Relaxed surfaces of CaBaSi4Al4O16 (P-3)

Miller indices refer to the conventional cell with roughly a = 5.2 Å, c = 15.3 Å. A slab's termination, or an adsorbate's site, needn't be the most stable one. Unless it was free, the lattice is the bulk crystal's, which may come from another functional.

A (01-12) slab (12 Al, 3 Ba, 3 Ca, 48 O and 12 Si atoms), relaxed in r2SCAN+rVV10 with the first 26 atoms held:
78
Lattice="5.1833 0 0 0 17.6506 0 0 0 26.7927" pbc="T T F"
Al 0 14.385 11.85
O 3.546 15.08 11.765
Al 2.592 5.265 12.024
O 4.144 6.069 12.017
O 0.427 10.289 12.589
O 1.061 15.587 12.624
O 2.016 1.223 12.746
O 1.467 6.445 12.654
O 0 12.918 12.716
O 2.592 3.803 12.888
Si 2.592 15.21 13.1
Si 0 6.099 13.269
Ca 0 0 13.396
Ba 2.592 8.825 13.396
Si 0 11.551 13.524
Si 2.592 2.44 13.693
O 2.592 13.848 13.905
O 3.168 16.428 14.047
O 0 4.732 14.076
O 3.717 11.205 14.139
O 4.122 2.063 14.169
O 4.756 7.361 14.204
O 1.04 11.582 14.776
Al 2.592 12.386 14.769
Al 0 3.265 14.943
O 1.637 2.571 15.028
O 1.075 12.877 8.019
O 1.655 3.778 8.14
O 2.681 10.154 8.442
O 5.118 1.104 8.616
Al 2.249 11.765 8.743
Al 0.473 2.684 8.866
O 3.138 7.53 8.947
O 4.367 16.269 9.147
O 4.269 3.704 9.232
O 3.632 12.811 9.165
Si 0.064 12.863 9.29
Si 2.671 3.745 9.412
Ba 0.207 6.48 9.413
Si 2.758 8.947 9.538
Ca 2.509 15.304 9.616
Si 5.019 17.58 9.73
O 0.741 11.486 9.971
O 1.969 2.378 10.095
O 0.56 14.08 10.242
O 1.299 8.803 10.323
O 1.383 17.342 10.337
O 2.252 4.981 10.352
O 3.758 9.487 10.742
Al 0.209 10.038 10.871
O 4.145 0.519 11.046
Al 2.43 0.931 11.039
O 1.039 17.132 15.746
Al 2.753 16.719 15.754
Al 4.975 7.612 15.922
O 1.425 8.164 16.051
O 2.932 12.67 16.44
O 3.8 0.308 16.456
O 3.884 8.847 16.469
O 4.623 3.571 16.551
O 3.214 15.272 16.698
O 4.443 6.164 16.821
Si 0.164 0.07 17.063
Ca 2.674 2.347 17.177
Si 2.426 8.704 17.254
Ba 4.976 11.17 17.38
Si 2.512 13.906 17.381
Si 5.12 4.788 17.503
O 0.816 1.381 17.646
O 1.551 4.84 17.628
O 0.914 13.947 17.561
O 2.045 10.12 17.846
Al 4.711 14.966 17.927
Al 2.935 5.885 18.049
O 0.065 16.547 18.177
O 2.502 7.496 18.351
O 3.529 13.873 18.653
O 4.108 4.774 18.774

A (10-12) slab (12 Al, 3 Ba, 3 Ca, 48 O and 12 Si atoms), relaxed in r2SCAN+rVV10 with the first 26 atoms held:
78
Lattice="5.1833 0 0 0 17.6506 0 0 0 26.8991" pbc="T T F"
O 1.53 15.686 11.765
Si 0 16.286 11.865
O 1.125 7.04 12.028
Si 2.592 7.746 12.034
O 4.756 2.845 12.557
O 4.229 15.179 12.624
O 3.631 6.664 12.664
O 3.168 11.924 12.693
O 0 17.648 12.67
O 2.592 9.113 12.841
Al 2.592 15.588 13.191
Ba 2.592 4.259 13.45
Al 0 7.058 13.365
Ca 0 13.084 13.45
Al 0 1.46 13.534
Al 2.592 10.58 13.708
O 2.592 17.055 14.058
O 1.552 1.854 14.235
O 0 8.52 14.229
O 2.016 14.244 14.206
O 0.427 5.673 14.342
O 0.954 10.989 14.275
Si 2.592 0.772 14.865
O 4.058 1.478 14.871
Si 0 9.883 15.034
O 3.653 10.482 15.134
O 3.969 0.385 8.123
O 3.462 9.469 8.23
O 2.443 2.75 8.452
O 5.085 11.781 8.565
Si 2.916 1.321 8.917
O 2.094 5.721 8.861
Si 4.535 10.381 9.023
O 0.864 14.528 8.992
Ba 4.759 6.49 9.319
Al 5.143 0.227 9.415
O 1.681 0.38 9.423
Al 2.016 4.144 9.454
O 0.574 9.419 9.52
Al 2.299 9.341 9.55
Al 0.215 13.13 9.646
Ca 2.653 15.386 9.642
O 4.117 1.601 10.208
O 0.429 3.829 10.18
O 3.274 10.769 10.266
O 4.592 16.549 10.385
O 2.96 8.054 10.493
O 3.771 13.327 10.472
O 3.095 3.919 10.875
Si 4.455 3.069 10.964
O 1.241 12.459 11.014
Si 2.832 12.169 11.104
Si 2.352 13.999 15.795
Si 0.728 5.449 15.935
O 3.942 13.709 15.885
O 2.088 4.599 16.024
O 2.223 0.464 16.406
O 1.412 12.842 16.427
O 0.591 9.619 16.514
O 1.91 15.399 16.633
O 4.754 4.689 16.719
O 1.066 6.917 16.691
Ca 2.53 10.783 17.257
Al 4.968 13.038 17.253
Al 2.884 16.828 17.349
Al 3.168 4.374 17.445
O 4.609 16.749 17.38
O 3.502 8.138 17.476
Al 0.04 8.291 17.484
Ba 0.424 2.028 17.58
O 4.319 11.64 17.907
Si 0.648 15.787 17.876
O 3.089 2.797 18.038
Si 2.267 7.197 17.982
O 0.098 14.387 18.334
O 2.741 5.768 18.447
O 1.721 16.699 18.669
O 1.214 8.133 18.776

A (0001) slab (8 Al, 2 Ba, 2 Ca, 32 O and 8 Si atoms), relaxed in r2SCAN+rVV10:
52
Lattice="5.1833 0 0 0 8.9777 0 0 0 30.9968" pbc="T T F"
Ba 5.143 8.929 8.471
O 3.763 2.496 9.49
O 3.85 6.662 9.498
O 1.006 1.862 9.643
O 0.417 4.401 9.557
O 1.228 7.044 9.573
O 2.851 8.975 9.552
Si 5.142 3.005 10.162
Al 0.062 5.919 10.235
Si 2.652 7.476 10.19
Al 2.572 1.569 10.3
O 5.1 2.991 11.761
O 2.654 7.484 11.771
O 0.018 5.994 11.941
O 2.585 1.497 11.99
Al 5.163 2.991 13.462
Si 0.014 5.98 13.523
Al 2.609 7.483 13.478
Si 2.58 1.503 13.573
O 3.16 0.066 14.133
O 1.042 1.715 14.117
O 3.532 2.72 14.134
O 0.583 4.545 14.093
O 3.672 6.205 14.106
O 0.97 7.193 14.101
Ca 2.586 4.501 15.492
Ca 0.006 8.966 15.505
O 4.243 1.769 16.863
O 1.55 2.774 16.879
O 4.615 4.423 16.864
O 1.622 6.273 16.896
O 4.103 7.262 16.891
O 2.009 8.922 16.903
Si 0.012 2.986 17.423
Al 2.612 1.498 17.535
Al 5.166 5.983 17.518
Si 2.578 7.486 17.474
O 0.007 2.992 19.006
O 2.573 7.473 19.056
O 2.675 1.498 19.236
O 5.121 5.983 19.226
Al 0.019 2.919 20.697
Si 2.633 1.484 20.834
Si 5.123 5.991 20.807
Al 2.529 7.547 20.762
O 2.175 0.088 21.44
O 1.586 2.627 21.354
O 4.924 4.491 21.445
O 1.363 6.423 21.424
O 4.011 1.992 21.507
O 3.924 6.804 21.499
Ba 2.632 4.537 22.526
